Relaxed crystal structures

Cs2KTiF6 (Fm-3m), relaxed in r2SCAN:
{"group": "Fm-3m", "cell": {"a": 9.099}, "sites": [["Cs", "8c", 0.25, 0.25, 0.25], ["K", "4a", 0, 0, 0], ["Ti", "4b", 0.5, 0.5, 0.5], ["F", "24e", 0.2822, 0, 0]]}

CsNiF3 (P63/mmc), relaxed in r2SCAN:
{"group": "P6_3/mmc", "cell": {"a": 6.232, "c": 5.203}, "sites": [["Cs", "2d", "1/3", "2/3", 0.75], ["Ni", "2a", 0, 0, 0], ["F", "6h", 0.142, 0.284, 0.25]]}

CsNiCrF6 (Imma), relaxed in r2SCAN:
{"group": "Imma", "cell": {"a": 7.266, "b": 7.256, "c": 10.31}, "sites": [["Cs", "4e", 0, 0.25, 0.6307], ["Ni", "4a", 0, 0, 0], ["Cr", "4c", 0.25, 0.25, 0.25], ["F", "4e", 0, 0.25, 0.9258], ["F", "4e", 0, 0.25, 0.3127], ["F", "16j", 0.1999, 0.0621, 0.127]]}

Cs2NiVF6 (Fm-3m), relaxed in r2SCAN:
{"group": "Fm-3m", "cell": {"a": 8.448}, "sites": [["Cs", "8c", 0.25, 0.25, 0.25], ["Ni", "4a", 0, 0, 0], ["V", "4b", 0.5, 0.5, 0.5], ["F", "24e", 0.2452, 0, 0]]}

CsTiVF6 (Imma), relaxed in r2SCAN:
{"group": "Imma", "cell": {"a": 7.457, "b": 7.51, "c": 10.484}, "sites": [["Cs", "4e", 0, 0.25, 0.6295], ["V", "4a", 0, 0, 0], ["Ti", "4c", 0.25, 0.25, 0.25], ["F", "4e", 0, 0.25, 0.9241], ["F", "4e", 0, 0.25, 0.3224], ["F", "16j", 0.2006, 0.0587, 0.1272]]}

CsNiMnF6 (Imma), relaxed in r2SCAN:
{"group": "Imma", "cell": {"a": 7.611, "b": 7.15, "c": 10.131}, "sites": [["Cs", "4e", 0, 0.25, 0.6297], ["Ni", "4a", 0, 0, 0], ["Mn", "4c", 0.25, 0.25, 0.25], ["F", "4e", 0, 0.25, 0.925], ["F", "4e", 0, 0.25, 0.3275], ["F", "16j", 0.1919, 0.0621, 0.1291]]}

Cs2CrVF6 (I4/mmm), relaxed in r2SCAN:
{"group": "I4/mmm", "cell": {"a": 5.849, "c": 9.535}, "sites": [["Cs", "4d", 0, 0.5, 0.25], ["Cr", "2a", 0, 0, 0], ["V", "2b", 0, 0, 0.5], ["F", "4e", 0, 0, 0.284], ["F", "8h", 0.2405, 0.2405, 0]]}

CsPdRuF6 (Imma), relaxed in r2SCAN:
{"group": "Imma", "cell": {"a": 7.691, "b": 7.547, "c": 10.602}, "sites": [["Cs", "4e", 0, 0.25, 0.6164], ["Pd", "4a", 0, 0, 0], ["Ru", "4c", 0.25, 0.25, 0.25], ["F", "4e", 0, 0.25, 0.9031], ["F", "4e", 0, 0.25, 0.3106], ["F", "16j", 0.223, 0.065, 0.1215]]}

CsTiVF6 (F-43m), relaxed in r2SCAN:
{"group": "F-43m", "cell": {"a": 8.251}, "sites": [["Cs", "4c", 0.25, 0.25, 0.25], ["V", "4a", 0, 0, 0], ["Ti", "4b", 0.5, 0.5, 0.5], ["F", "24f", 0.2563, 0, 0]]}

CsCrVF6 (Imma), relaxed in r2SCAN:
{"group": "Imma", "cell": {"a": 7.366, "b": 7.441, "c": 10.347}, "sites": [["Cs", "4e", 0, 0.25, 0.6271], ["Cr", "4a", 0, 0, 0], ["V", "4c", 0.25, 0.25, 0.25], ["F", "4e", 0, 0.25, 0.3283], ["F", "4e", 0, 0.25, 0.9405], ["F", "16j", 0.1883, 0.0472, 0.1251]]}

CsMnVF6 (Imma), relaxed in r2SCAN:
{"group": "Imma", "cell": {"a": 7.55, "b": 7.464, "c": 10.544}, "sites": [["Cs", "4e", 0, 0.25, 0.6223], ["Mn", "4a", 0, 0, 0], ["V", "4c", 0.25, 0.25, 0.25], ["F", "4e", 0, 0.25, 0.918], ["F", "4e", 0, 0.25, 0.3096], ["F", "16j", 0.2064, 0.067, 0.1267]]}
